Relaxed structures from a DFT study of SiH4 adsorbed on Ge(100)-(2×1), with one H on each dimer atom

They can include metastable forms and reference structures, such as a clean host or a free molecule. Learned potentials proposed many of the starting structures, and made any amorphous part.

A slab (Ge56H28Si), relaxed in r2SCAN+rVV10 with the first 32 atoms held:
85
Lattice="11.3135 0 0 0 11.3135 0 0 0 28" pbc="T T F"
H 3.677 0.849 5.007
H 9.331 0.846 5
H 4.808 1.98 5.007
H 10.467 1.982 5
H 0.846 3.674 5
H 6.505 3.677 5.007
H 1.982 4.811 5
H 7.637 4.808 5.007
H 3.674 6.503 5
H 9.334 6.505 5.007
H 4.811 7.639 5
H 10.465 7.637 5.007
H 0.849 9.334 5.007
H 6.503 9.331 5
H 1.98 10.465 5.007
H 7.639 10.467 5
Ge 2.828 0 5.937
Ge 8.485 0 5.937
Ge 0 2.828 5.937
Ge 5.657 2.828 5.937
Ge 2.828 5.657 5.937
Ge 8.485 5.657 5.937
Ge 0 8.485 5.937
Ge 5.657 8.485 5.937
Ge 1.414 1.414 7.352
Ge 7.071 1.414 7.352
Ge 4.243 4.243 7.352
Ge 9.899 4.243 7.352
Ge 1.414 7.071 7.352
Ge 7.071 7.071 7.352
Ge 4.243 9.899 7.352
Ge 9.899 9.899 7.352
Ge 11.291 0.021 8.758
Ge 8.507 2.806 8.758
Ge 2.807 2.851 8.757
Ge 0.023 5.635 8.758
Ge 5.634 5.679 8.759
Ge 2.851 8.462 8.758
Ge 8.463 8.507 8.758
Ge 5.679 11.291 8.758
Ge 4.243 1.415 10.082
Ge 7.07 4.242 10.084
Ge 9.9 7.071 10.082
Ge 1.414 9.898 10.084
Ge 9.899 1.414 10.253
Ge 1.418 4.246 10.254
Ge 4.242 7.07 10.256
Ge 7.069 9.897 10.253
Ge 2.829 0 11.442
Ge 5.655 2.828 11.446
Ge 8.485 5.657 11.442
Ge 0.001 8.483 11.446
Ge 0.003 2.831 11.707
Ge 2.83 5.658 11.722
Ge 5.655 8.483 11.716
Ge 8.483 11.311 11.71
Ge 1.498 1.336 12.995
Ge 6.989 1.493 12.998
Ge 4.328 4.159 13.01
Ge 9.822 4.326 12.995
Ge 7.156 6.987 13.003
Ge 1.331 7.156 13.01
Ge 9.979 9.817 12.998
Ge 4.159 9.984 13.002
Ge 5.127 0.531 14.262
Ge 3.36 2.294 14.262
Ge 7.966 3.351 14.252
Ge 6.205 5.114 14.257
Ge 10.779 6.187 14.262
Ge 9.017 7.955 14.262
Ge 2.286 9.032 14.257
Ge 0.523 10.794 14.252
H 2.98 5.801 15.486
H 5.505 0.153 15.704
H 2.974 2.662 15.705
H 8.343 2.976 15.696
H 5.854 5.48 15.709
H 11.146 5.802 15.705
H 8.639 8.333 15.704
H 2.653 8.682 15.71
H 0.148 11.17 15.696
Si 3.196 6.021 16.939
H 4.237 7.057 17.136
H 3.635 4.751 17.565
H 1.926 6.469 17.558

A slab (Ge56H28Si), relaxed in r2SCAN+rVV10 with the first 32 atoms held:
85
Lattice="11.3135 0 0 0 11.3135 0 0 0 28" pbc="T T F"
H 3.677 0.849 5.007
H 9.331 0.846 5
H 4.808 1.98 5.007
H 10.467 1.982 5
H 0.846 3.674 5
H 6.505 3.677 5.007
H 1.982 4.811 5
H 7.637 4.808 5.007
H 3.674 6.503 5
H 9.334 6.505 5.007
H 4.811 7.639 5
H 10.465 7.637 5.007
H 0.849 9.334 5.007
H 6.503 9.331 5
H 1.98 10.465 5.007
H 7.639 10.467 5
Ge 2.828 0 5.937
Ge 8.485 0 5.937
Ge 0 2.828 5.937
Ge 5.657 2.828 5.937
Ge 2.828 5.657 5.937
Ge 8.485 5.657 5.937
Ge 0 8.485 5.937
Ge 5.657 8.485 5.937
Ge 1.414 1.414 7.352
Ge 7.071 1.414 7.352
Ge 4.243 4.243 7.352
Ge 9.899 4.243 7.352
Ge 1.414 7.071 7.352
Ge 7.071 7.071 7.352
Ge 4.243 9.899 7.352
Ge 9.899 9.899 7.352
Ge 11.291 0.021 8.757
Ge 8.507 2.806 8.757
Ge 2.807 2.85 8.758
Ge 0.022 5.635 8.758
Ge 5.635 5.68 8.758
Ge 2.851 8.463 8.757
Ge 8.463 8.507 8.759
Ge 5.679 11.291 8.759
Ge 4.243 1.414 10.084
Ge 7.071 4.243 10.082
Ge 9.899 7.071 10.084
Ge 1.415 9.899 10.082
Ge 9.896 1.411 10.253
Ge 1.414 4.242 10.253
Ge 4.246 7.075 10.253
Ge 7.071 9.899 10.256
Ge 2.827 -0.001 11.444
Ge 5.658 2.829 11.444
Ge 8.485 5.655 11.444
Ge 0.001 8.486 11.444
Ge 11.31 2.825 11.708
Ge 2.832 5.66 11.707
Ge 5.659 8.487 11.72
Ge 8.484 11.312 11.718
Ge 1.49 1.33 12.997
Ge 6.987 1.498 13.005
Ge 4.326 4.165 12.996
Ge 9.816 4.319 12.997
Ge 7.156 6.985 13.006
Ge 1.337 7.154 12.996
Ge 9.984 9.815 13.005
Ge 4.157 9.984 13.006
Ge 3.348 2.309 14.249
Ge 10.795 6.175 14.249
Ge 5.11 0.547 14.253
Ge 7.953 3.36 14.264
Ge 6.186 5.125 14.264
Ge 9.033 7.937 14.253
Ge 2.297 9.014 14.264
Ge 0.532 10.781 14.264
H 5.456 0.203 15.71
H 2.975 2.682 15.694
H 8.332 2.981 15.706
H 5.804 5.5 15.707
H 11.168 5.802 15.694
H 8.689 8.283 15.71
H 2.672 8.632 15.707
H 0.153 11.159 15.706
H 5.93 8.757 15.983
H 7.539 10.367 16.815
Si 6.528 9.355 17.203
H 7.172 8.288 18.006
H 5.461 9.999 18.006
